Relaxed point defects in Ga2O3 (C2/m)

Each is one defect in a periodic cell, named by the atoms that it adds and removes. Nearby atoms may have rearranged, and its site needn't be the most stable one. Unless it was free, the lattice is the bulk crystal's, which may come from another functional.

Co in place of one Ga atom (CoGa31O48), relaxed in r2SCAN:
80
Lattice="7.5162 1.5195 -5.6376 -6.1277 7.5977 -0.0024 4.7393 7.5977 5.6424" pbc="T T T"
O 3.423 6.074 -5.289
Ga 5.319 3.042 -4.591
Ga 5.31 6.095 -4.595
O 7.232 3.031 -4.26
O 1.105 7.612 -4.267
Ga 8.216 4.56 -3.974
Ga 2.089 6.085 -3.977
Ga 2.127 9.119 -3.963
O 4.953 7.656 -3.483
O 4.952 1.522 -3.429
O 4.955 4.569 -3.437
O 2.571 3.036 -2.199
O 2.573 6.077 -2.203
O 8.686 7.601 -2.209
O 2.567 9.119 -2.187
O 2.563 12.155 -2.202
Ga 5.421 4.563 -1.66
Ga -0.697 6.084 -1.656
Ga 5.418 7.615 -1.7
Ga -0.699 9.107 -1.658
Ga 5.417 10.608 -1.696
O 0.295 4.56 -1.37
O 6.414 6.09 -1.392
O 0.307 7.596 -1.375
O 6.425 9.112 -1.352
O 0.286 10.636 -1.37
O 6.415 12.133 -1.391
Ga 2.207 1.517 -1.042
Ga 2.205 4.56 -1.039
Ga 8.329 6.083 -1.046
Ga 2.21 7.595 -1.036
Ga 8.333 9.116 -1.04
Ga 2.198 10.636 -1.037
O 4.097 7.594 -0.361
O 10.22 9.116 -0.351
O 4.092 10.633 -0.362
O 4.093 13.678 -0.352
O 4.088 4.552 -0.35
O -2.036 6.115 -0.338
O -2.036 9.08 -0.337
O 2.036 3.036 0.356
O 2.029 6.082 0.363
O -4.043 7.595 0.373
O 8.166 7.593 0.359
O 2.027 9.111 0.367
O 8.169 10.637 0.36
O 2.036 12.157 0.354
Co -2.211 7.598 0.954
Ga 3.925 9.116 1.044
Ga 3.929 12.156 1.042
Ga 3.929 15.199 1.049
Ga 3.922 6.071 1.051
Ga -2.209 10.618 1.05
O -0.302 4.554 1.369
O 5.833 6.072 1.375
O -0.346 7.596 1.377
O 5.832 9.12 1.385
O -0.302 10.641 1.374
O 5.837 12.16 1.376
Ga 0.668 6.087 1.657
Ga 6.824 7.596 1.662
Ga 0.666 9.105 1.659
Ga 6.832 10.639 1.666
Ga 0.705 12.153 1.667
O 3.564 4.544 2.21
O 3.579 7.593 2.205
O -2.561 9.054 2.158
O 3.576 10.637 2.203
O 3.574 13.677 2.209
O 1.171 9.109 3.429
O 1.184 12.153 3.441
O 1.168 15.192 3.437
Ga 4.04 7.589 3.981
Ga 4.044 10.631 3.979
Ga -2.087 12.145 3.979
O 5.038 9.108 4.28
O -1.09 13.667 4.272
Ga 0.812 10.626 4.592
Ga 0.817 13.672 4.597
O 2.705 10.64 5.283

Co in place of one Ga atom (CoGa31O48, charge +2, atomic moments summing to 1.8 μB), loosely relaxed in r2SCAN:
80
Lattice="7.5162 1.5195 -5.6376 -6.1277 7.5977 -0.0024 4.7393 7.5977 5.6424" pbc="T T T"
O 3.43 6.086 -5.292
Ga 5.313 3.038 -4.598
Ga 5.305 6.07 -4.613
O 7.228 3.027 -4.277
O 1.101 7.614 -4.27
Ga 8.212 4.557 -3.983
Ga 2.091 6.085 -3.986
Ga 2.115 9.119 -3.959
O 4.965 7.677 -3.48
O 4.947 1.517 -3.428
O 4.949 4.567 -3.437
O 2.584 3.036 -2.201
O 2.579 6.086 -2.21
O 8.678 7.606 -2.22
O 2.573 9.123 -2.189
O 2.568 12.153 -2.21
Ga 5.419 4.56 -1.659
Ga -0.683 6.079 -1.655
Ga 5.424 7.614 -1.667
Ga -0.693 9.103 -1.661
Ga 5.421 10.609 -1.663
O 0.302 4.555 -1.367
O 6.415 6.087 -1.398
O 0.308 7.595 -1.354
O 6.438 9.113 -1.374
O 0.284 10.633 -1.366
O 6.417 12.135 -1.395
Ga 2.207 1.526 -1.043
Ga 2.211 4.567 -1.045
Ga 8.33 6.081 -1.041
Ga 2.215 7.6 -1.035
Ga 8.338 9.115 -1.028
Ga 2.196 10.639 -1.031
O 4.095 7.599 -0.358
O 4.089 10.631 -0.359
O 4.088 13.678 -0.351
O 4.086 4.55 -0.347
O -2.025 6.127 -0.318
O -2.028 9.061 -0.315
O 10.217 9.115 -0.348
O 2.044 3.024 0.357
O 2.024 6.087 0.361
O -4.02 7.593 0.39
O 8.161 7.594 0.355
O 2.021 9.107 0.367
O 8.167 10.642 0.352
O 2.031 12.155 0.351
Ga 3.918 6.077 1.049
Co -2.194 7.591 0.988
Ga 3.921 9.117 1.048
Ga -2.209 10.638 1.032
Ga 3.92 12.154 1.04
Ga 3.924 15.195 1.037
O -0.38 7.598 1.334
O -0.312 4.551 1.364
O 5.826 6.081 1.373
O 5.832 9.124 1.374
O -0.314 10.644 1.375
O 5.833 12.162 1.364
Ga 0.676 6.07 1.648
Ga 6.826 7.602 1.665
Ga 0.678 9.127 1.655
Ga 6.834 10.642 1.663
Ga 0.699 12.161 1.66
O 3.553 4.546 2.21
O 3.57 7.595 2.211
O -2.549 9.028 2.16
O 3.567 10.635 2.208
O 3.569 13.678 2.215
O 1.167 9.101 3.42
O 1.19 12.153 3.437
O 1.167 15.192 3.447
Ga 4.038 7.588 3.987
Ga 4.046 10.63 3.984
Ga -2.093 12.145 3.983
O 5.044 9.105 4.289
O -1.089 13.667 4.284
Ga 0.815 10.622 4.59
Ga 0.815 13.662 4.593
O 2.703 10.642 5.282

Co in place of one Ga atom (CoGa31O48, charge -2, atomic moments summing to 2.1 μB), relaxed in r2SCAN:
80
Lattice="7.5162 1.5195 -5.6376 -6.1277 7.5977 -0.0024 4.7393 7.5977 5.6424" pbc="T T T"
O 3.416 6.083 -5.288
Ga 5.314 3.039 -4.587
Ga 5.305 6.075 -4.595
O 7.167 3.066 -4.278
O 1.037 7.571 -4.274
Ga 8.198 4.521 -3.984
Ga 2.07 6.116 -3.98
Co 2.162 9.118 -3.964
O 4.894 1.519 -3.44
O 4.917 4.567 -3.431
O 4.958 7.597 -3.44
O 2.57 3.045 -2.197
O 2.57 6.083 -2.201
O 8.688 7.597 -2.213
O 2.571 12.154 -2.212
O 2.605 9.12 -2.122
Ga 5.421 4.559 -1.666
Ga -0.699 6.076 -1.68
Ga 5.411 7.598 -1.66
Ga -0.684 9.119 -1.695
Ga 5.412 10.628 -1.664
O 0.306 4.561 -1.377
O 6.422 6.079 -1.381
O 0.297 7.594 -1.373
O 6.422 9.113 -1.374
O 0.298 10.644 -1.373
O 6.418 12.147 -1.372
Ga 8.334 6.074 -1.057
Ga 2.223 1.51 -1.044
Ga 2.211 4.565 -1.043
Ga 2.214 7.61 -1.048
Ga 8.334 9.117 -1.05
Ga 2.213 10.63 -1.05
O -2.014 6.055 -0.362
O -2.005 9.141 -0.368
O 10.204 9.118 -0.36
O 4.083 13.662 -0.365
O 4.095 4.566 -0.348
O 4.106 7.591 -0.323
O 4.105 10.642 -0.329
O -4.029 7.6 0.266
O 8.161 7.593 0.338
O 2.032 12.155 0.346
O 2.038 3.043 0.354
O 2.036 6.082 0.356
O 2.036 9.117 0.39
O 8.159 10.641 0.35
Ga -2.218 7.595 1.023
Ga -2.206 10.637 1.036
Ga 3.925 12.156 1.044
Ga 3.925 15.196 1.047
Ga 3.922 6.084 1.06
Ga 3.919 9.119 1.069
O -0.302 4.55 1.374
O 5.836 6.083 1.37
O -0.308 7.594 1.374
O 5.835 9.131 1.376
O -0.3 10.646 1.38
O 5.829 12.163 1.388
Ga 0.69 6.07 1.651
Ga 6.835 7.608 1.651
Ga 0.686 9.117 1.665
Ga 6.839 10.653 1.672
Ga 0.709 12.162 1.662
O 3.567 4.559 2.204
O 3.578 7.598 2.229
O -2.552 9.117 2.194
O 3.562 10.645 2.217
O 3.527 13.663 2.201
O 1.164 9.121 3.437
O 1.169 12.156 3.438
O 1.198 15.195 3.407
Ga 4.054 7.599 4.012
Ga 4.04 10.638 3.991
Ga -2.091 12.152 3.977
O -1.084 13.667 4.249
O 5.051 9.125 4.252
Ga 0.808 10.641 4.6
Ga 0.825 13.688 4.596
O 2.692 10.648 5.28

Co in place of one Ga atom (CoGa31O48, charge -1, atomic moments summing to 2.9 μB), relaxed in r2SCAN:
80
Lattice="7.5162 1.5195 -5.6376 -6.1277 7.5977 -0.0024 4.7393 7.5977 5.6424" pbc="T T T"
O 3.409 6.047 -5.291
Ga 5.325 3.036 -4.595
Ga 5.311 6.089 -4.587
O 7.234 3.038 -4.256
O 1.102 7.6 -4.265
Ga 8.231 4.559 -3.968
Ga 2.095 6.08 -3.975
Ga 2.127 9.117 -3.99
O 4.964 1.519 -3.439
O 4.958 4.542 -3.435
O 4.877 7.515 -3.402
O 2.55 3.043 -2.214
O 2.543 6.073 -2.197
O 8.702 7.593 -2.194
O 2.558 9.113 -2.202
O 2.559 12.163 -2.193
Ga 5.432 4.56 -1.662
Ga -0.714 6.073 -1.654
Ga 5.415 7.588 -1.679
Ga -0.708 9.127 -1.658
Ga 5.416 10.634 -1.685
O 0.298 4.556 -1.382
O 6.429 6.077 -1.352
O 0.285 7.599 -1.373
O 6.416 9.112 -1.371
O 0.309 10.642 -1.377
O 6.426 12.146 -1.363
Ga 2.22 1.513 -1.038
Ga 2.202 4.554 -1.042
Ga 8.334 6.08 -1.037
Ga 2.196 7.595 -1.043
Ga 8.33 9.116 -1.047
Ga 2.21 10.634 -1.047
O 4.094 4.577 -0.36
O -2.049 5.98 -0.387
O 10.227 9.112 -0.354
O -2.047 9.213 -0.392
O 4.099 13.675 -0.355
O 4.089 7.601 -0.348
O 4.094 10.637 -0.348
O 2.021 3.062 0.344
O -4.145 7.594 0.284
O 2.039 6.08 0.356
O 8.172 7.597 0.357
O 2.042 9.124 0.356
O 8.166 10.622 0.358
O 2.042 12.157 0.362
Ga 3.927 6.081 1.041
Co -2.207 7.595 1.039
Ga 3.928 9.118 1.044
Ga -2.208 10.623 1.041
Ga 3.928 12.155 1.046
Ga 3.936 15.197 1.048
O -0.29 4.555 1.389
O 5.838 6.081 1.373
O -0.262 7.598 1.394
O 5.835 9.115 1.372
O -0.291 10.638 1.375
O 5.832 12.158 1.373
Ga 0.7 6.082 1.666
Ga 6.836 7.599 1.663
Ga 0.702 9.114 1.665
Ga 6.826 10.638 1.659
Ga 0.7 12.155 1.663
O 3.57 4.569 2.198
O 3.572 7.599 2.206
O -2.64 9.196 2.23
O 3.571 10.637 2.207
O 3.578 13.677 2.201
O 1.185 9.118 3.442
O 1.167 12.145 3.431
O 1.198 15.19 3.422
Ga 4.051 7.59 3.98
Ga 4.042 10.634 3.984
Ga -2.086 12.142 3.968
O -1.089 13.662 4.246
O 5.041 9.115 4.251
Ga 0.816 10.633 4.6
Ga 0.828 13.675 4.606
O 2.708 10.614 5.289

Co in place of one Ga atom (CoGa31O48, charge +1, atomic moments summing to 1 μB), loosely relaxed in r2SCAN:
80
Lattice="7.5162 1.5195 -5.6376 -6.1277 7.5977 -0.0024 4.7393 7.5977 5.6424" pbc="T T T"
O 3.427 6.083 -5.29
Ga 5.314 3.035 -4.594
Ga 5.304 6.064 -4.608
O 7.229 3.024 -4.268
O 1.102 7.608 -4.263
Ga 8.207 4.555 -3.976
Ga 2.084 6.077 -3.982
Ga 2.11 9.114 -3.957
O 4.972 7.678 -3.487
O 4.945 1.515 -3.43
O 4.949 4.565 -3.438
O 2.582 3.034 -2.197
O 2.579 6.081 -2.208
O 8.67 7.605 -2.216
O 2.572 9.117 -2.189
O 2.565 12.15 -2.207
Ga 5.414 4.557 -1.66
Ga -0.689 6.078 -1.663
Ga 5.422 7.614 -1.666
Ga -0.697 9.101 -1.666
Ga 5.415 10.606 -1.665
O 0.294 4.555 -1.363
O 6.408 6.086 -1.404
O 6.434 9.112 -1.387
O 0.278 10.63 -1.367
O 6.411 12.132 -1.403
O 0.299 7.592 -1.343
Ga 2.201 1.524 -1.05
Ga 2.205 4.561 -1.045
Ga 8.326 6.079 -1.046
Ga 2.211 7.594 -1.041
Ga 8.336 9.112 -1.031
Ga 2.192 10.637 -1.037
O 4.091 7.594 -0.358
O 10.216 9.113 -0.351
O 4.084 10.624 -0.359
O 4.087 13.676 -0.351
O 4.082 4.552 -0.348
O -2.03 6.127 -0.316
O -2.031 9.06 -0.311
O 2.041 3.024 0.361
O 2.022 6.085 0.361
O -4.007 7.593 0.398
O 8.159 7.591 0.356
O 2.018 9.101 0.364
O 8.165 10.637 0.353
O 2.03 12.152 0.351
Co -2.188 7.592 0.988
Ga -2.211 10.64 1.045
Ga 3.922 12.152 1.045
Ga 3.923 15.194 1.043
Ga 3.921 6.072 1.058
Ga 3.922 9.112 1.056
O -0.386 7.592 1.345
O -0.314 4.552 1.366
O 5.83 6.073 1.38
O 5.835 9.117 1.375
O -0.312 10.64 1.376
O 5.834 12.154 1.373
Ga 0.681 6.064 1.655
Ga 6.826 7.596 1.669
Ga 0.677 9.124 1.656
Ga 6.833 10.635 1.666
Ga 0.702 12.155 1.664
O 3.553 4.543 2.214
O 3.571 7.59 2.208
O -2.542 9.023 2.153
O 3.569 10.633 2.204
O 3.569 13.677 2.212
O 1.157 9.096 3.42
O 1.19 12.149 3.44
O 1.169 15.19 3.452
Ga 4.036 7.588 3.981
Ga 4.045 10.625 3.977
Ga -2.093 12.147 3.984
O 5.041 9.103 4.286
O -1.091 13.668 4.284
Ga 0.809 10.619 4.587
Ga 0.811 13.661 4.584
O 2.701 10.634 5.277
